Relaxed structures from a DFT study of Cr on Ga's site at the threading mixed (a+c) dislocation in GaN (P63mc)

They can include metastable forms and reference structures, such as a clean host or a free molecule. Learned potentials proposed many of the starting structures, and made any amorphous part.

The defect in the dipole's cell (CrGa335N336, charge +3), relaxed in r2SCAN:
672
Lattice="19.2073 -19.3712 2.4399 18.9034 19.3712 -3.2153 0 0 10.3674" pbc="T T T"
N 16.972 11.977 -1.85
N 21.713 9.218 -1.777
N 20.177 11.982 -1.754
N 23.339 12.001 -1.797
N 15.5 14.822 -1.784
N 18.736 14.762 -1.65
N 21.923 14.765 -1.636
Ga 28.032 7.48 -1.513
Ga 13.702 10.098 -1.52
Ga 15.304 7.257 -1.369
Ga 26.445 10.183 -1.378
N 20.617 17.536 -1.43
N 17.435 17.564 -1.441
Ga 16.907 10.094 -1.26
Ga 15.372 12.913 -1.284
Ga 24.905 7.443 -1.205
Ga 23.298 10.168 -1.182
Ga 24.938 12.927 -1.19
Ga 26.61 4.745 -1.129
Ga 18.55 7.339 -1.136
Ga 21.752 7.395 -1.086
Ga 20.119 10.13 -1.145
Ga 18.59 12.889 -1.117
Ga 21.78 12.91 -1.088
Ga 17.178 15.685 -0.984
Ga 20.33 4.613 -0.914
Ga 23.495 4.67 -0.941
Ga 20.37 15.67 -0.933
Ga 28.582 2.124 -0.78
Ga 25.421 1.973 -0.696
Ga 19.082 18.447 -0.708
Ga 35.323 0.957 -0.616
Ga 19.14 1.82 -0.626
Ga 22.291 1.876 -0.636
Ga 32.127 1.416 -0.547
Ga 27.251 -0.662 -0.358
N 32.598 4.822 -0.391
Ga 24.205 -0.871 -0.333
N 7.074 4.637 -0.273
Ga 12.851 0.533 -0.128
Ga 34.176 3.799 -0.098
N 10.353 4.566 -0.103
Ga 26.247 -3.615 0.041
Ga 9.879 0.839 0.031
Ga 6.726 0.912 0.04
N 8.86 7.387 -0.048
Ga 3.559 0.919 0.053
N 10.527 10.189 0.128
N 31.452 -4.516 0.235
N 12.121 7.305 0.236
Ga 16.799 -3.798 0.311
Ga 5.438 3.692 0.268
Ga 8.65 3.656 0.337
N 29.522 4.859 0.257
Ga 28.02 -6.445 0.395
N 13.725 4.39 0.413
N 27.962 7.504 0.426
N 13.731 10.147 0.449
Ga 29.639 -4.02 0.503
Ga 7.206 6.459 0.465
Ga 11.927 3.56 0.564
N 15.334 7.262 0.602
N 26.397 10.203 0.565
N 12.207 -4.761 0.718
Ga 31.193 4.301 0.693
Ga 10.426 6.395 0.654
N 24.884 7.432 0.74
N 16.92 10.108 0.703
N 15.38 12.948 0.679
Ga 15.403 -6.578 0.828
Ga 31.349 -6.449 0.812
N 26.585 4.711 0.811
N 18.567 7.322 0.826
N 20.114 10.134 0.812
N 23.273 10.176 0.767
N 18.574 12.913 0.842
N 24.889 12.958 0.758
N 10.645 -7.423 0.875
N 17.133 4.492 0.928
Ga 29.586 6.679 0.882
N 21.757 7.378 0.867
Ga 12.087 9.172 0.894
N 21.747 12.933 0.864
N 33.457 -1.668 0.987
N 20.364 4.578 1.045
N 23.521 4.63 1.009
Ga 13.677 6.265 1.031
N 17.132 15.718 0.974
N 20.32 15.705 1.022
N 30.347 -0.895 1.068
Ga 28.009 9.314 1.055
Ga 13.724 12.001 1.118
N 7.55 -7.374 1.227
Ga 13.85 -4.049 1.178
N 28.724 2.052 1.169
Ga 15.292 9.141 1.208
N 19.022 18.488 1.246
Ga 12.279 -6.568 1.326
N 9.224 -4.656 1.258
Ga 33.172 -3.57 1.298
N 35.328 1.015 1.338
N 16.017 1.628 1.349
N 19.178 1.775 1.333
N 22.347 1.836 1.321
N 25.525 1.888 1.26
Ga 26.489 6.564 1.312
Ga 24.873 9.268 1.336
N 32.173 1.336 1.364
Ga 28.175 3.886 1.404
Ga 16.959 6.382 1.41
Ga 18.519 9.187 1.411
Ga 16.953 11.958 1.368
Ga 23.34 12.002 1.438
Ga 15.48 14.767 1.43
Ga 10.692 -9.218 1.492
N 6.158 -4.598 1.489
Ga 20.19 6.447 1.549
Ga 23.364 6.492 1.516
Ga 21.717 9.229 1.454
Ga 20.166 11.973 1.474
N 11.2 -1.979 1.558
N 24.265 -0.916 1.62
N 27.415 -0.837 1.564
Ga 15.601 3.499 1.584
Ga 18.716 14.735 1.573
Ga 21.907 14.749 1.594
N 8.052 -1.843 1.679
N 14.766 -1.371 1.698
N 17.913 -1.061 1.718
N 21.097 -0.965 1.658
Ga 18.809 3.646 1.742
Ga 25.125 3.755 1.68
Ga 9.163 -6.49 1.771
Ga 10.83 -3.815 1.842
N 4.887 -1.827 1.757
Ga 35.143 -0.87 1.752
Ga 32.098 -0.563 1.825
N 12.835 0.568 1.801
Ga 21.992 3.703 1.765
N 34.125 3.846 1.831
Ga 17.422 17.521 1.788
Ga 20.597 17.511 1.798
N 23.054 -3.706 1.946
N 19.889 -3.749 2.018
N 26.278 -3.665 1.999
N 3.582 0.944 2.007
N 6.75 0.943 1.994
N 9.895 0.885 1.983
Ga 23.976 0.963 2.038
Ga 27.193 1.08 1.984
N 23.06 -14.727 2.128
Ga 7.766 -3.7 2.128
Ga 17.673 0.825 2.1
Ga 20.809 0.911 2.074
N 19.888 -14.725 2.195
N 21.634 -6.485 2.191
N 24.832 -6.453 2.185
N 16.781 -3.882 2.248
Ga 14.656 0.572 2.246
Ga 30.474 1.981 2.152
Ga 33.861 1.999 2.155
N 5.462 3.72 2.225
N 21.628 -11.98 2.274
N 24.825 -11.971 2.261
N 23.275 -9.222 2.268
N 26.49 -9.204 2.337
Ga 4.632 -3.686 2.252
N 29.558 -3.65 2.325
Ga 28.984 -1.769 2.302
N 8.681 3.698 2.3
N 16.774 -14.664 2.39
N 18.474 -11.969 2.431
N 20.098 -9.246 2.359
N 18.484 -6.535 2.369
N 28.065 -6.419 2.354
Ga 19.559 -1.884 2.435
Ga 22.719 -1.835 2.379
Ga 25.873 -1.782 2.362
Ga 12.878 -1.4 2.402
Ga 9.703 -1.001 2.382
Ga 6.517 -0.928 2.449
N 7.229 6.486 2.424
Ga 19.597 -18.456 2.528
Ga 16.395 -2.036 2.527
Ga 3.344 -0.922 2.49
N 11.961 3.594 2.523
N 31.045 3.837 2.492
N 16.946 -9.248 2.613
N 10.461 6.423 2.62
Ga 21.471 -15.686 2.728
N 15.35 -11.917 2.743
Ga 21.499 -4.62 2.689
Ga 24.672 -4.581 2.675
Ga 11.563 1.693 2.716
Ga 2.042 1.846 2.736
Ga 5.208 1.85 2.714
Ga 8.382 1.815 2.727
Ga 18.337 -15.68 2.843
N 15.347 -6.555 2.766
N 31.36 -6.346 2.768
N 29.54 6.576 2.818
Ga 20.064 -12.918 2.944
Ga 23.22 -12.911 2.859
Ga 21.698 -10.153 2.942
Ga 24.87 -10.135 2.924
Ga 23.24 -7.371 2.851
Ga 26.433 -7.349 2.926
Ga 18.396 -4.68 2.854
Ga 27.89 -4.549 2.865
Ga 7.096 4.608 2.949
Ga 32.702 4.701 2.892
N 12.116 9.183 2.865
N 13.793 -9.229 3.005
Ga 20.093 -7.407 2.95
N 13.732 -3.776 2.997
N 13.734 6.285 3.008
N 27.967 9.268 2.994
Ga 18.557 -10.157 3.116
Ga 28.081 -10.135 3.059
Ga 10.357 4.519 3.11
N 13.724 12.042 3.086
Ga 16.946 -12.877 3.178
N 12.208 -11.877 3.2
Ga 16.975 -7.429 3.23
Ga 29.681 -7.315 3.19
N 33.121 -3.558 3.236
Ga 8.848 7.364 3.169
N 15.314 9.154 3.177
N 12.217 -6.518 3.266
Ga 15.322 -4.714 3.323
N 28.101 3.769 3.347
N 26.446 6.506 3.254
N 24.85 9.244 3.282
Ga 10.489 10.166 3.341
N 16.96 11.981 3.334
Ga 15.425 -10.116 3.442
N 10.636 -9.192 3.433
Ga 31.407 -4.497 3.437
N 16.982 6.368 3.374
Ga 12.079 7.273 3.446
N 18.529 9.187 3.371
N 21.711 9.218 3.407
N 20.172 11.983 3.43
N 23.337 12.002 3.387
N 15.474 14.82 3.398
N 15.539 3.511 3.522
Ga 29.658 4.822 3.539
N 20.182 6.424 3.505
N 23.336 6.457 3.466
N 18.726 14.763 3.534
N 21.919 14.766 3.548
Ga 13.856 -12.739 3.59
N 25.067 3.7 3.623
Ga 13.754 4.398 3.646
Ga 13.844 -7.427 3.663
N 9.102 -6.453 3.714
N 35.076 -0.832 3.701
N 32.037 -0.587 3.74
N 18.77 3.615 3.7
N 21.947 3.658 3.718
Ga 28.025 7.49 3.676
Ga 13.685 10.125 3.655
N 17.43 17.561 3.747
N 10.735 -3.734 3.777
Ga 15.298 7.265 3.812
Ga 26.442 10.187 3.807
N 20.615 17.535 3.755
Ga 12.269 -10.073 3.863
N 27.083 1.016 3.923
Ga 16.901 10.098 3.921
Ga 15.353 12.918 3.891
Ga 12.353 -4.715 3.964
N 17.625 0.783 4.049
N 20.756 0.86 4.026
N 23.907 0.905 3.991
N 30.305 1.422 3.965
Ga 18.548 7.341 4.047
Ga 24.902 7.445 3.979
Ga 20.117 10.131 4.039
Ga 23.296 10.169 4.002
Ga 24.936 12.929 3.994
Ga 10.709 -7.394 4.12
N 7.696 -3.652 4.073
N 33.824 2.076 4.098
Ga 17.082 4.543 4.141
Ga 26.602 4.746 4.057
Ga 21.751 7.395 4.097
Ga 18.583 12.889 4.066
Ga 21.777 12.91 4.095
N 4.573 -3.646 4.202
Ga 33.434 -1.759 4.187
N 28.923 -1.707 4.224
N 14.618 0.544 4.178
Ga 23.495 4.665 4.241
Ga 17.162 15.684 4.193
Ga 20.364 15.67 4.25
N 22.665 -1.889 4.332
N 25.815 -1.838 4.308
N 12.824 -1.329 4.337
N 9.642 -0.949 4.341
Ga 20.328 4.613 4.269
N 19.508 -1.941 4.389
N 3.283 -0.881 4.444
N 6.454 -0.881 4.405
Ga 28.57 2.125 4.405
N 19.612 -18.425 4.483
Ga 7.572 -7.365 4.469
Ga 9.253 -4.679 4.502
N 16.392 -2.116 4.477
Ga 22.29 1.874 4.546
Ga 25.433 1.945 4.476
Ga 19.078 18.446 4.473
N 21.451 -4.663 4.641
N 24.651 -4.613 4.634
Ga 30.266 -0.472 4.575
Ga 35.343 0.96 4.564
Ga 32.218 1.225 4.599
Ga 15.988 1.704 4.572
Ga 19.138 1.82 4.557
N 21.483 -15.662 4.681
Ga 6.151 -4.612 4.726
N 11.499 1.78 4.674
N 1.983 1.886 4.689
N 5.158 1.891 4.668
N 8.339 1.865 4.684
N 18.329 -15.65 4.792
N 23.228 -12.892 4.813
N 23.227 -7.384 4.806
N 18.32 -4.741 4.799
N 27.908 -4.556 4.804
Ga 11.146 -2.067 4.792
Ga 27.306 -0.759 4.78
N 32.565 4.777 4.815
N 20.049 -12.904 4.893
N 21.685 -10.151 4.893
N 24.882 -10.123 4.881
N 20.05 -7.43 4.898
N 26.453 -7.345 4.888
Ga 8.022 -1.877 4.906
Ga 14.734 -1.288 4.935
Ga 17.882 -0.999 4.94
Ga 21.051 -0.924 4.885
Ga 24.199 -0.876 4.854
N 7.074 4.64 4.911
N 28.109 -10.119 5.024
Ga 4.862 -1.85 4.986
N 16.9 -12.87 5.12
N 18.516 -10.164 5.061
Ga 12.85 0.534 5.055
Ga 34.173 3.783 5.087
N 10.352 4.568 5.081
N 8.861 7.393 5.136
N 16.904 -7.469 5.173
N 29.714 -7.299 5.16
Ga 23.007 -3.675 5.174
Ga 26.199 -3.622 5.223
Ga 9.879 0.84 5.215
Ga 3.563 0.919 5.236
Ga 6.727 0.912 5.224
Ga 18.094 -17.51 5.25
N 15.205 -4.807 5.261
Ga 19.863 -3.711 5.251
N 10.529 10.205 5.314
Ga 19.952 -14.756 5.43
Ga 23.102 -14.753 5.358
N 15.356 -10.159 5.383
Ga 21.625 -6.462 5.424
Ga 24.8 -6.432 5.411
N 31.31 -4.419 5.375
N 12.119 7.309 5.42
N 13.754 -12.85 5.53
Ga 21.659 -11.991 5.507
Ga 24.836 -11.983 5.487
Ga 23.276 -9.217 5.498
Ga 16.796 -3.797 5.496
Ga 29.481 -3.606 5.457
Ga 5.439 3.693 5.452
Ga 8.65 3.658 5.521
N 29.552 4.829 5.469
Ga 16.86 -14.708 5.632
Ga 20.121 -9.238 5.597
Ga 26.472 -9.205 5.561
N 13.768 -7.469 5.603
Ga 18.499 -6.508 5.611
Ga 28.018 -6.401 5.585
N 13.723 4.391 5.595
Ga 7.207 6.462 5.648
N 27.975 7.492 5.613
N 13.732 10.145 5.627
Ga 18.526 -11.985 5.671
Ga 11.927 3.561 5.747
N 26.401 10.198 5.75
N 12.205 -10.121 5.801
Ga 10.426 6.397 5.838
N 15.333 7.262 5.784
Ga 16.988 -9.26 5.858
N 12.207 -4.759 5.902
Ga 31.182 4.121 5.911
N 24.886 7.431 5.924
N 16.921 10.108 5.887
N 15.386 12.948 5.861
N 24.891 12.957 5.942
Ga 15.405 -11.961 5.993
Ga 15.402 -6.577 6.011
Ga 31.285 -6.338 5.954
N 26.589 4.711 5.999
N 18.566 7.323 6.009
N 21.755 7.38 6.05
N 20.114 10.135 5.995
N 23.274 10.176 5.951
N 18.575 12.915 6.025
N 21.748 12.934 6.048
N 10.644 -7.421 6.058
N 17.13 4.492 6.111
Ga 29.602 6.654 6.068
Ga 12.086 9.176 6.075
Ga 13.848 -9.251 6.25
N 33.444 -1.696 6.157
N 20.36 4.579 6.229
N 23.513 4.637 6.191
Ga 13.676 6.266 6.214
Ga 28.014 9.305 6.238
N 17.145 15.723 6.155
N 20.323 15.707 6.205
N 28.641 2.043 6.346
Ga 13.741 11.985 6.289
Ga 12.274 -11.901 6.443
N 7.548 -7.371 6.411
N 9.223 -4.655 6.442
Ga 13.849 -4.047 6.363
Ga 33.111 -3.583 6.428
N 25.477 1.909 6.433
Ga 15.294 9.138 6.389
N 19.014 18.49 6.428
Ga 12.279 -6.567 6.51
N 30.273 -0.448 6.485
N 35.35 1.009 6.522
N 16.014 1.628 6.533
N 19.171 1.775 6.516
N 22.33 1.84 6.503
Ga 26.493 6.563 6.494
Ga 24.875 9.268 6.52
N 32.26 1.276 6.556
Ga 28.178 3.874 6.595
Ga 16.958 6.382 6.593
Ga 18.52 9.186 6.595
Ga 21.717 9.231 6.638
Ga 16.959 11.954 6.552
Ga 23.341 12.002 6.621
Ga 15.517 14.759 6.615
Ga 10.691 -9.215 6.677
N 6.156 -4.597 6.673
N 11.198 -1.978 6.742
N 27.295 -0.771 6.721
Ga 20.189 6.448 6.732
Ga 23.362 6.496 6.699
Ga 20.167 11.973 6.657
N 21.083 -0.965 6.842
N 24.232 -0.91 6.81
Ga 15.601 3.499 6.768
Ga 18.725 14.737 6.757
Ga 21.909 14.75 6.778
N 4.886 -1.826 6.941
N 8.052 -1.842 6.863
N 14.763 -1.373 6.881
N 17.907 -1.062 6.902
Ga 35.124 -0.875 6.915
Ga 18.807 3.646 6.925
Ga 21.987 3.705 6.948
Ga 25.114 3.766 6.857
Ga 9.162 -6.489 6.955
Ga 10.83 -3.815 7.026
Ga 32.062 -0.653 6.969
N 12.834 0.568 6.985
N 34.137 3.843 7.02
Ga 17.417 17.527 6.968
Ga 20.594 17.513 6.981
N 23.039 -3.707 7.131
Ga 27.112 1.099 7.148
N 18.029 -17.465 7.201
N 19.882 -3.751 7.202
N 26.232 -3.648 7.184
N 3.584 0.943 7.191
N 6.75 0.942 7.178
N 9.894 0.885 7.166
Ga 23.951 0.967 7.219
Ga 30.367 1.515 7.16
N 23.062 -14.725 7.312
Ga 7.765 -3.7 7.311
Ga 28.968 -1.541 7.284
Ga 17.669 0.824 7.284
Ga 20.799 0.911 7.257
Ga 33.867 1.992 7.322
N 19.889 -14.724 7.379
N 24.828 -11.966 7.445
N 21.632 -6.486 7.375
N 24.828 -6.448 7.369
N 16.777 -3.884 7.433
Ga 4.63 -3.685 7.435
N 29.402 -3.395 7.357
Ga 14.655 0.571 7.429
N 5.463 3.72 7.409
N 21.627 -11.98 7.458
N 20.096 -9.247 7.543
N 23.274 -9.221 7.452
N 26.495 -9.188 7.523
Ga 25.851 -1.77 7.535
N 8.681 3.698 7.484
N 16.77 -14.664 7.574
N 18.47 -11.971 7.615
N 18.48 -6.539 7.553
N 28.076 -6.363 7.552
Ga 19.552 -1.886 7.619
Ga 22.703 -1.837 7.56
Ga 12.876 -1.399 7.585
Ga 9.702 -1.001 7.566
Ga 6.516 -0.928 7.633
N 7.229 6.486 7.608
Ga 19.606 -18.457 7.712
Ga 16.391 -2.038 7.711
Ga 3.342 -0.923 7.673
N 11.962 3.593 7.707
N 31.06 3.716 7.727
N 16.94 -9.256 7.799
N 10.462 6.422 7.804
Ga 21.473 -15.685 7.911
N 15.334 -11.935 7.932
N 15.345 -6.558 7.95
N 31.368 -6.323 7.939
Ga 21.493 -4.623 7.873
Ga 24.665 -4.576 7.859
Ga 11.563 1.693 7.9
Ga 2.043 1.846 7.92
Ga 5.209 1.85 7.897
Ga 8.382 1.814 7.911
Ga 18.337 -15.678 8.027
Ga 23.221 -12.909 8.042
Ga 23.241 -7.37 8.034
Ga 18.392 -4.683 8.038
Ga 27.935 -4.449 7.984
Ga 32.679 4.688 8.045
N 29.548 6.558 8.002
N 12.124 9.177 8.047
Ga 20.063 -12.918 8.127
Ga 21.698 -10.153 8.125
Ga 24.875 -10.127 8.105
Ga 20.092 -7.409 8.134
Ga 26.446 -7.321 8.097
Ga 7.096 4.608 8.133
Ga 28.083 -10.125 8.24
N 13.79 -9.233 8.189
N 13.732 -3.778 8.183
N 13.737 6.281 8.192
N 27.97 9.261 8.177
Ga 18.555 -10.16 8.3
Ga 10.357 4.518 8.293
N 13.768 12 8.261
Ga 16.941 -12.881 8.362
N 12.206 -11.883 8.38
Ga 16.972 -7.435 8.414
Ga 29.682 -7.291 8.362
N 12.217 -6.52 8.449
N 33.169 -3.553 8.408
N 26.451 6.502 8.437
Ga 8.848 7.361 8.352
N 15.326 9.14 8.36
Ga 15.321 -4.717 8.507
N 28.106 3.753 8.539
N 24.852 9.243 8.466
Ga 10.493 10.149 8.526
Ga 15.417 -10.13 8.626
N 10.638 -9.196 8.617
N 16.987 6.364 8.558
N 23.338 6.46 8.649
Ga 12.081 7.267 8.63
N 18.533 9.185 8.555
Ga 31.566 -4.562 8.689
N 15.541 3.51 8.707
Ga 29.687 4.781 8.683
N 20.184 6.423 8.689
Ga 13.832 -12.78 8.775
Ga 13.843 -7.431 8.847
N 25.066 3.712 8.804
Ga 13.756 4.396 8.83
N 9.104 -6.454 8.898
N 35.047 -0.827 8.874
N 18.772 3.614 8.884
N 21.95 3.659 8.902
Ga 12.269 -10.082 9.047
N 10.735 -3.735 8.96
N 31.898 -0.811 8.953
Ga 12.352 -4.717 9.148
N 27.066 1.062 9.117
N 28.968 -1.199 9.201
N 17.627 0.783 9.233
N 20.759 0.86 9.211
N 23.913 0.912 9.178
N 30.298 1.289 9.173
Ga 10.71 -7.398 9.303
N 7.697 -3.653 9.257
N 33.789 2.059 9.278
Ga 17.084 4.54 9.326
N 4.575 -3.646 9.386
Ga 33.472 -1.796 9.409
N 14.619 0.543 9.362
N 22.679 -1.889 9.517
N 25.86 -1.826 9.502
N 12.825 -1.329 9.521
N 9.642 -0.949 9.525
N 19.514 -1.94 9.574
N 3.28 -0.881 9.627
N 6.453 -0.881 9.588
N 19.619 -18.427 9.667
Ga 7.574 -7.368 9.653
Ga 9.253 -4.68 9.686
N 16.395 -2.116 9.662
N 21.464 -4.66 9.827
N 24.688 -4.601 9.824
Cr 30.361 -0.548 9.767
Ga 15.989 1.703 9.756
N 21.486 -15.662 9.864
Ga 6.152 -4.612 9.909
N 11.499 1.779 9.858
N 1.977 1.885 9.873
N 5.156 1.89 9.852
N 8.339 1.864 9.868
N 18.333 -15.652 9.977
N 23.229 -12.891 9.996
N 23.234 -7.379 9.99
N 18.325 -4.74 9.983
N 28.012 -4.51 9.985
Ga 11.147 -2.068 9.975
N 20.051 -12.904 10.077
N 21.687 -10.148 10.076
N 24.884 -10.121 10.063
N 20.054 -7.428 10.082
N 26.458 -7.34 10.063
Ga 8.022 -1.877 10.09
Ga 14.736 -1.288 10.119
Ga 17.886 -0.999 10.124
Ga 21.057 -0.924 10.069
N 18.519 -10.163 10.245
N 28.111 -10.12 10.206
Ga 4.861 -1.849 10.17
N 16.905 -12.869 10.304
N 29.737 -7.305 10.341
Ga 18.098 -17.514 10.432
N 16.906 -7.468 10.357
N 15.208 -4.808 10.445
Ga 19.87 -3.71 10.434
Ga 23.023 -3.674 10.358
Ga 23.103 -14.753 10.541
Ga 19.953 -14.756 10.613
N 15.358 -10.159 10.566
Ga 21.629 -6.46 10.607
Ga 24.806 -6.426 10.596
N 13.756 -12.851 10.713
Ga 21.661 -11.99 10.69
Ga 24.836 -11.983 10.67
Ga 23.278 -9.214 10.682
Ga 26.473 -9.21 10.744
Ga 16.863 -14.708 10.813
Ga 20.123 -9.236 10.78
N 13.769 -7.471 10.787
Ga 18.501 -6.507 10.794
Ga 18.528 -11.984 10.854
N 12.206 -10.125 10.986
Ga 16.988 -9.26 11.039
Ga 15.404 -11.964 11.169
Ga 13.848 -9.253 11.432
Ga 12.276 -11.909 11.624
N 18.011 -17.468 12.387
